Relaxed structures from a DFT study of interstitial O in a stack of amorphous SiO2 between Pt(111) electrodes

They can include metastable forms and reference structures, such as a clean host or a free molecule. Learned potentials proposed many of the starting structures, and made any amorphous part.

A periodic cell (O77Pt75Si38), relaxed in r2SCAN:
190
Lattice="10.0476 0 0 0.3865 10.0402 0 0.9044 -0.2155 30.2441" pbc="T T T"
Pt 8.574 0.373 0.01
Pt 3.905 1.707 0.047
Pt 3.591 9.093 0.025
Pt 7.44 5.079 0.106
Pt 10.249 5.715 0.069
Pt 5.474 6.987 0.106
Pt 8.39 7.721 0.074
Pt 6.273 9.889 0.058
Pt 1.965 3.572 0.168
Pt 0.542 0.177 1.793
Pt 8.371 2 2.213
Pt 9.849 7.35 2.242
Pt 2.537 7.928 2.203
Pt 5.68 1.249 2.287
Pt 3.7 3.279 2.314
Pt 6.34 3.974 2.287
Pt 1.773 5.329 2.309
Pt 4.456 5.951 2.275
Pt 7.958 9.313 2.349
Pt 3.039 0.568 2.415
Pt 9.083 4.649 2.368
Pt 7.154 6.628 2.408
Pt 5.239 8.598 2.366
Pt 0.984 2.688 2.451
O 0.672 9.982 3.841
Pt 5.282 2.821 4.522
Pt 3.345 4.843 4.541
Pt 1.422 6.917 4.497
Pt 4.657 0.149 4.632
Pt 7.285 0.839 4.558
Pt 2.583 2.156 4.65
Pt 7.938 3.539 4.583
Pt 4.168 7.453 4.636
Pt 9.399 8.689 4.583
Pt 9.91 1.715 4.69
Pt 0.638 4.299 4.653
Pt 6.033 5.471 4.696
Pt 8.697 6.135 4.692
Pt 6.804 8.123 4.667
Pt 2.438 9.51 4.686
Pt 8.779 0.325 6.792
Pt 4.146 1.695 6.832
Pt 6.834 2.393 6.793
Pt 1.08 8.392 6.786
Pt 9.517 3.137 6.892
Pt 2.179 3.714 6.856
Pt 4.878 4.368 6.88
Pt 10.359 5.779 6.883
Pt 3.035 6.365 6.863
Pt 3.853 9.031 6.887
Pt 6.521 9.707 6.871
Pt 1.404 1.055 6.958
Pt 7.608 5.065 7.044
Pt 5.696 7.011 7.038
Pt 8.362 7.666 6.986
Pt 2.926 0.507 9.116
Pt 5.693 1.237 9.081
Pt 8.34 1.811 9.076
Pt 3.727 3.214 9.123
Pt 1.911 5.307 9.1
Pt 2.569 7.905 9.134
Pt 1.005 2.438 9.168
Pt 6.396 3.823 9.202
Pt 9.041 4.552 9.209
Pt 9.934 7.214 9.189
Pt 5.315 8.532 9.18
Pt 8.024 9.233 9.183
Pt 10.653 9.828 9.152
Pt 4.526 5.822 9.5
Pt 7.221 6.575 9.5
O 10.326 3.691 10.701
O 5.041 9.566 10.921
Si 5.897 6.115 11.345
Si 10.114 3.345 12.263
O 6.527 4.977 12.323
O 5.329 7.275 12.33
Si 5.273 8.909 12.366
O 9.563 1.863 12.613
O 1.561 3.351 12.928
O 9.068 4.429 12.854
O 6.728 9.351 12.952
O 4.043 9.421 13.286
Si 7.596 4.63 13.492
O 1.221 0.373 13.945
Si 9.833 1.104 14.024
O 3.849 4.549 13.972
Si 2.232 4.195 14.103
O 8.608 0.072 14.225
O 7.161 3.254 14.226
O 1.292 5.486 14.229
O 2.165 7.903 14.297
Si 2.8 9.382 14.297
Si 7.435 9.679 14.362
O 7.637 5.831 14.571
O 6.196 0.866 14.977
Si 1.218 6.856 15.055
O 9.748 7.362 15.079
O 9.873 2.21 15.24
O 7.372 8.367 15.319
Si 6.562 2.361 15.441
Si 8.232 7.012 15.506
O 2.501 3.492 15.588
Si 4.041 4.111 15.566
O 3.385 9.721 15.756
O 5.201 3.081 15.923
O 4.155 5.418 16.506
O 7.672 2.181 16.612
O 1.735 6.605 16.568
Si 9.253 2.544 16.711
O 8.218 6.53 17.05
O 9.277 4.11 17.177
Si 3.133 6.362 17.34
Si 3.615 9.37 17.296
O 3.834 7.795 17.567
O 4.586 0.056 17.772
O 10.056 1.667 17.807
Si 8.273 5.179 17.92
O 6.756 4.583 18.019
O 2.314 9.892 18.1
O 5.678 2.261 18.643
Si 0.622 0.503 18.739
O 2.814 5.629 18.732
Si 5.117 0.822 19.067
Si 6.131 3.686 19.217
O 9.874 9.467 19.182
O 8.72 5.485 19.465
O 6.27 -0.02 19.879
O 4.867 4.412 19.912
O 3.849 1.049 20.079
Si 3.494 5.234 20.137
O 0.839 0.92 20.344
O 7.349 3.448 20.276
Si 9.569 0.006 20.733
Si 8.41 4.57 20.792
O 3.822 6.601 20.918
O 2.423 4.348 20.96
O 8.34 1.013 21.099
O 9.834 4.029 21.326
Si 6.854 0.423 21.351
Si 4.148 0.6 21.596
O 4.547 9.03 21.622
O 9.975 8.878 21.87
O 5.616 1.272 21.962
Si 1.191 4.426 22.009
O 7.635 5.262 22.024
Si 4.336 7.526 22.127
O 7.504 9.347 22.497
O 1.137 5.936 22.648
O 5.776 7 22.599
O 3.154 1.102 22.73
Si 8.863 8.682 23.072
O 1.494 3.423 23.245
Si 7.07 6.237 23.164
O 3.19 7.521 23.284
O 8.342 7.207 23.496
Si 2.039 6.543 23.865
Si 3.507 1.164 24.298
O 9.548 9.307 24.41
O 6.555 5.509 24.536
Si 2.344 3.71 24.596
O 2.771 5.276 24.588
O 3.662 2.741 24.669
O 4.73 0.183 24.779
O 1.104 7.31 24.935
O 2.183 0.617 25.04
O 5.112 7.535 25.424
Si 10.256 8.475 25.625
O 1.391 3.372 25.852
Si 5.867 6.15 25.866
Si 5.199 9.073 25.95
Si 2.131 0.105 26.568
O 9.087 7.983 26.605
O 1.162 9.3 26.642
O 4.885 5.167 26.695
O 6.627 9.157 26.729
O 7.016 6.541 26.926
O 3.89 9.335 26.894
Si 7.636 7.983 27.28
Si 1.691 3.026 27.4
O 2.08 1.409 27.544
O 3.086 3.774 27.78
O 10.448 3.385 28.247
Si 4.304 4.783 28.174
O 7.722 8.084 28.898
Pt 2.085 0.728 29.77
Pt 3.739 6.174 29.934
Pt 5.593 4.119 29.98
Pt 1.873 8.113 30.064
Pt 7.526 2.24 30.227
Pt 10.216 2.833 30.185

A periodic cell (O77Pt75Si38), relaxed in r2SCAN:
190
Lattice="10.0476 0 0 0.3865 10.0402 0 0.9044 -0.2155 30.2441" pbc="T T T"
Pt 1.152 8.419 0.042
Pt 8.79 0.412 0.073
Pt 1.452 1.026 0.104
Pt 2.194 3.7 0.145
Pt 7.58 5.115 0.076
Pt 0.345 5.755 0.082
Pt 5.611 7.019 0.114
Pt 8.546 7.746 0.07
Pt 3.767 9.076 0.081
Pt 6.45 9.92 0.059
Pt 8.41 1.986 2.222
Pt 6.446 3.998 2.24
Pt 3.027 0.585 2.341
Pt 5.718 1.256 2.255
Pt 3.817 3.338 2.28
Pt 9.212 4.631 2.345
Pt 1.882 5.338 2.343
Pt 4.56 6.003 2.285
Pt 9.963 7.302 2.299
Pt 1.081 2.591 2.371
Pt 7.263 6.633 2.386
Pt 2.656 7.991 2.359
Pt 5.358 8.637 2.361
Pt 8.065 9.303 2.356
Pt 0.736 9.926 2.367
Pt 7.264 0.794 4.545
Pt 9.859 1.419 4.512
Pt 2.786 2.172 4.505
Pt 5.427 2.851 4.468
Pt 8.085 3.498 4.536
Pt 3.458 4.893 4.538
Pt 1.508 6.938 4.536
Pt 4.559 0.136 4.558
Pt 0.752 4.11 4.593
Pt 8.873 6.17 4.611
Pt 4.146 7.57 4.6
Pt 6.887 8.162 4.62
Pt 9.656 8.816 4.589
Pt 6.17 5.503 4.65
O 1.559 0.79 5.187
Pt 6.952 2.387 6.745
Pt 8.869 0.279 6.805
Pt 4.259 1.695 6.776
Pt 9.69 2.944 6.816
Pt 2.293 3.633 6.805
Pt 4.97 4.378 6.824
Pt 10.445 5.684 6.776
Pt 3.081 6.361 6.817
Pt 1.155 8.375 6.828
Pt 3.83 9.055 6.821
Pt 6.511 9.692 6.821
Pt 7.734 5.048 6.922
Pt 5.725 7.034 6.926
Pt 8.431 7.673 6.886
Pt 1.65 0.954 7.207
Pt 5.781 1.222 9.01
Pt 8.431 1.871 8.982
Pt 1.914 5.223 9.034
Pt 3.788 3.151 9.087
Pt 6.447 3.834 9.116
Pt 9.12 4.529 9.095
Pt 9.938 7.107 9.125
Pt 2.621 7.822 9.085
Pt 5.371 8.439 9.113
Pt 8.023 9.144 9.145
Pt 1.112 2.38 9.3
Pt 10.677 9.72 9.267
Pt 2.987 0.412 9.361
Pt 4.528 5.77 9.412
Pt 7.25 6.493 9.444
O 10.313 3.674 10.741
O 4.863 9.619 10.817
Pt 8.57 0.422 11.095
Si 5.851 6.143 11.258
O 5.281 7.339 12.216
Si 10.028 3.338 12.27
O 6.425 5.032 12.311
Si 5.113 8.958 12.265
O 9.469 1.81 12.614
O 8.938 4.368 12.853
O 6.532 9.476 12.908
O 1.413 3.29 13.05
O 3.841 9.393 13.17
Si 7.468 4.628 13.475
O 1.076 0.312 14.035
O 3.682 4.56 14.034
Si 9.715 1.074 14.075
O 8.441 0.084 14.184
O 6.991 3.256 14.199
Si 2.076 4.182 14.194
O 1.11 5.459 14.307
O 2.074 7.853 14.345
Si 2.7 9.334 14.29
Si 7.254 9.702 14.335
O 7.567 5.809 14.575
O 6.061 0.879 15.018
Si 1.087 6.847 15.113
O 9.633 7.41 15.114
O 9.74 2.225 15.227
O 7.214 8.352 15.231
Si 6.428 2.387 15.448
Si 8.108 7.026 15.491
Si 3.909 4.136 15.626
O 2.373 3.503 15.684
O 3.413 9.682 15.688
O 5.078 3.106 15.958
O 4.038 5.45 16.549
O 7.561 2.228 16.596
O 1.604 6.603 16.626
Si 9.136 2.599 16.703
O 8.071 6.575 17.044
O 9.171 4.17 17.137
Si 3.566 9.403 17.258
Si 3.015 6.39 17.392
O 3.7 7.832 17.596
O 4.548 0.055 17.751
O 9.949 1.736 17.793
Si 8.169 5.222 17.915
O 1.872 -0.018 17.976
O 6.669 4.594 18.023
Si 10.62 0.569 18.684
O 5.655 2.24 18.651
O 2.732 5.664 18.791
Si 5.08 0.802 19.062
O 9.86 9.495 19.121
Si 6.076 3.677 19.224
O 8.644 5.516 19.451
O 6.233 -0.05 19.862
O 4.791 4.373 19.899
O 3.81 1.023 20.069
Si 3.448 5.227 20.169
O 0.802 0.967 20.286
O 7.304 3.471 20.274
Si 9.545 0.032 20.677
Si 8.363 4.597 20.787
O 8.304 1.025 21.035
O 2.387 4.338 20.995
O 3.843 6.573 20.951
Si 6.83 0.422 21.325
O 9.796 4.068 21.308
Si 4.121 0.591 21.592
O 4.53 9.023 21.614
O 9.972 8.905 21.808
O 5.591 1.272 21.931
Si 1.144 4.439 22.029
O 7.595 5.275 22.028
Si 4.337 7.526 22.148
O 7.515 9.374 22.488
O 1.115 5.955 22.649
O 5.782 7.035 22.638
O 3.131 1.09 22.729
Si 8.887 8.711 23.037
Si 7.086 6.273 23.179
O 1.419 3.436 23.271
O 3.184 7.525 23.291
O 8.378 7.231 23.449
Si 2.031 6.546 23.867
Si 3.471 1.156 24.304
O 9.602 9.337 24.355
Si 2.304 3.713 24.608
O 2.76 5.271 24.571
O 6.616 5.569 24.575
O 3.616 2.736 24.657
O 4.707 0.196 24.795
O 1.109 7.316 24.938
O 2.154 0.595 25.042
O 5.119 7.562 25.445
Si 10.26 8.496 25.596
O 1.38 3.404 25.886
Si 5.89 6.189 25.897
Si 5.18 9.099 25.981
O 9.038 7.997 26.496
Si 2.102 0.12 26.59
O 4.908 5.169 26.674
O 11.186 9.294 26.657
O 6.606 9.199 26.767
O 3.865 9.348 26.915
O 6.989 6.592 27.004
Si 7.647 8.037 27.286
Si 1.731 3.012 27.419
O 2.033 1.407 27.549
O 3.154 3.744 27.757
Si 4.358 4.767 28.16
O 10.533 3.433 28.312
O 7.883 8.172 28.882
Pt 5.78 4.175 29.903
Pt 3.87 6.195 29.921
Pt 5.042 1.573 30.236
Pt 7.704 2.271 30.193
Pt 10.388 2.873 30.24

A periodic cell (O76Pt75Si38), relaxed in r2SCAN:
189
Lattice="10.0476 0 0 0.3865 10.0402 0 0.9044 -0.2155 30.2441" pbc="T T T"
Pt 6.773 2.434 0.014
Pt 9.469 3.04 0.04
Pt 1.119 8.368 0.032
Pt 1.452 0.969 0.139
Pt 4.106 1.7 0.062
Pt 7.544 5.053 0.132
Pt 0.318 5.708 0.102
Pt 8.504 7.695 0.096
Pt 3.758 9.013 0.086
Pt 6.445 9.862 0.087
Pt 8.816 0.35 0.154
Pt 2.188 3.647 0.176
Pt 5.578 6.941 0.152
Pt 5.717 1.198 2.294
Pt 8.415 1.947 2.281
Pt 6.407 3.916 2.314
Pt 4.521 5.888 2.318
Pt 9.902 7.249 2.311
Pt 2.63 7.851 2.289
Pt 3.003 0.515 2.397
Pt 1.048 2.548 2.409
Pt 3.768 3.218 2.351
Pt 9.156 4.597 2.39
Pt 1.836 5.245 2.356
Pt 7.209 6.571 2.424
Pt 5.327 8.567 2.382
Pt 8.013 9.254 2.393
Pt 0.687 9.882 2.404
Pt 5.322 2.759 4.537
Pt 1.439 6.798 4.536
Pt 4.565 0.099 4.598
Pt 7.272 0.773 4.58
Pt 9.967 1.408 4.643
Pt 8.025 3.423 4.592
Pt 0.681 4.101 4.625
Pt 3.398 4.778 4.568
Pt 4.152 7.443 4.624
Pt 6.864 8.111 4.646
Pt 9.563 8.764 4.622
Pt 2.221 9.467 4.644
Pt 2.599 2.075 4.652
Pt 6.101 5.428 4.693
Pt 8.785 6.093 4.673
Pt 8.792 0.263 6.838
Pt 4.165 1.639 6.839
Pt 6.859 2.331 6.799
Pt 1.075 8.291 6.837
Pt 3.786 8.997 6.845
Pt 6.481 9.658 6.837
Pt 9.574 2.972 6.855
Pt 2.223 3.63 6.855
Pt 4.92 4.325 6.874
Pt 10.374 5.638 6.853
Pt 3.05 6.302 6.855
Pt 8.38 7.612 6.919
Pt 1.467 0.957 7.024
Pt 7.649 4.991 6.995
Pt 5.704 6.984 6.971
Pt 5.742 1.19 9.064
Pt 8.373 1.758 9.091
Pt 3.761 3.151 9.118
Pt 1.911 5.229 9.081
Pt 2.573 7.822 9.127
Pt 5.319 8.456 9.122
Pt 2.94 0.425 9.196
Pt 1.03 2.373 9.189
Pt 6.423 3.784 9.186
Pt 9.062 4.487 9.159
Pt 9.926 7.141 9.154
Pt 8.02 9.163 9.151
Pt 10.648 9.752 9.195
Pt 4.525 5.769 9.447
Pt 7.232 6.512 9.451
O 10.342 3.672 10.686
O 4.885 9.617 10.816
Si 5.858 6.151 11.29
Si 10.077 3.355 12.246
O 5.277 7.343 12.23
O 6.461 5.037 12.308
Si 5.142 8.971 12.279
O 9.543 1.863 12.576
O 8.994 4.424 12.794
O 6.57 9.466 12.889
O 1.5 3.403 12.956
O 3.876 9.418 13.179
Si 7.538 4.658 13.459
O 1.106 0.342 13.995
Si 9.741 1.119 14.006
O 3.732 4.65 14.036
O 8.481 0.121 14.165
O 7.07 3.293 14.193
Si 2.127 4.242 14.157
O 1.144 5.501 14.314
Si 2.723 9.381 14.295
Si 7.307 9.732 14.303
O 2.122 7.89 14.383
O 7.627 5.859 14.536
O 6.094 0.913 14.965
Si 1.123 6.881 15.132
O 9.675 7.453 15.133
O 9.779 2.253 15.195
O 7.256 8.391 15.223
Si 6.478 2.408 15.419
Si 8.146 7.063 15.483
O 2.419 3.506 15.621
Si 3.947 4.159 15.611
O 3.425 9.758 15.694
O 5.129 3.138 15.92
O 7.598 2.232 16.578
O 4.05 5.431 16.594
O 1.625 6.611 16.647
Si 9.174 2.61 16.669
O 8.086 6.582 17.029
O 9.195 4.179 17.125
Si 3.588 9.427 17.253
Si 3.039 6.409 17.405
O 3.74 7.85 17.552
O 4.567 0.072 17.763
O 9.991 1.749 17.764
Si 8.192 5.23 17.901
O 1.893 -0.03 18.002
O 6.693 4.602 18.02
Si 0.589 0.588 18.676
O 5.686 2.248 18.653
O 2.751 5.735 18.831
Si 5.099 0.817 19.072
O 9.864 9.529 19.12
Si 6.093 3.691 19.219
O 8.662 5.528 19.443
O 6.244 -0.036 19.884
O 4.792 4.374 19.88
O 3.831 1.046 20.082
Si 3.466 5.239 20.187
O 0.811 1.003 20.278
O 7.308 3.499 20.288
Si 9.556 0.068 20.672
Si 8.37 4.628 20.789
O 8.313 1.054 21.046
O 2.395 4.345 21.001
O 3.892 6.548 21.014
Si 6.843 0.442 21.341
O 9.798 4.1 21.328
Si 4.131 0.6 21.603
O 4.527 9.03 21.617
O 9.994 8.94 21.805
O 5.599 1.277 21.958
Si 1.155 4.454 22.038
O 7.595 5.316 22.026
Si 4.36 7.541 22.183
O 7.539 9.396 22.504
O 3.137 1.089 22.744
O 1.145 5.97 22.66
O 5.809 7.089 22.699
Si 8.918 8.734 23.035
Si 7.116 6.304 23.198
O 1.42 3.452 23.287
O 3.205 7.541 23.327
O 8.42 7.25 23.451
Si 2.052 6.553 23.885
Si 3.463 1.151 24.32
O 9.634 9.355 24.357
Si 2.303 3.719 24.627
O 2.771 5.274 24.594
O 6.66 5.601 24.605
O 3.606 2.73 24.682
O 4.696 0.188 24.818
O 1.119 7.313 24.955
O 2.144 0.591 25.06
O 5.11 7.552 25.491
Si 10.262 8.494 25.597
O 1.381 3.419 25.915
Si 5.906 6.189 25.926
Si 5.171 9.096 26.008
O 9.02 7.984 26.467
Si 2.088 0.114 26.606
O 4.936 5.14 26.688
O 11.175 9.283 26.678
O 6.599 9.205 26.792
O 3.855 9.351 26.941
O 6.976 6.603 27.061
Si 7.654 8.05 27.298
Si 1.73 3.005 27.442
O 2 1.397 27.57
O 3.173 3.701 27.781
Si 4.374 4.733 28.167
O 10.56 3.446 28.368
O 7.945 8.215 28.879
Pt 5.751 4.102 29.932
Pt 3.851 6.139 29.94
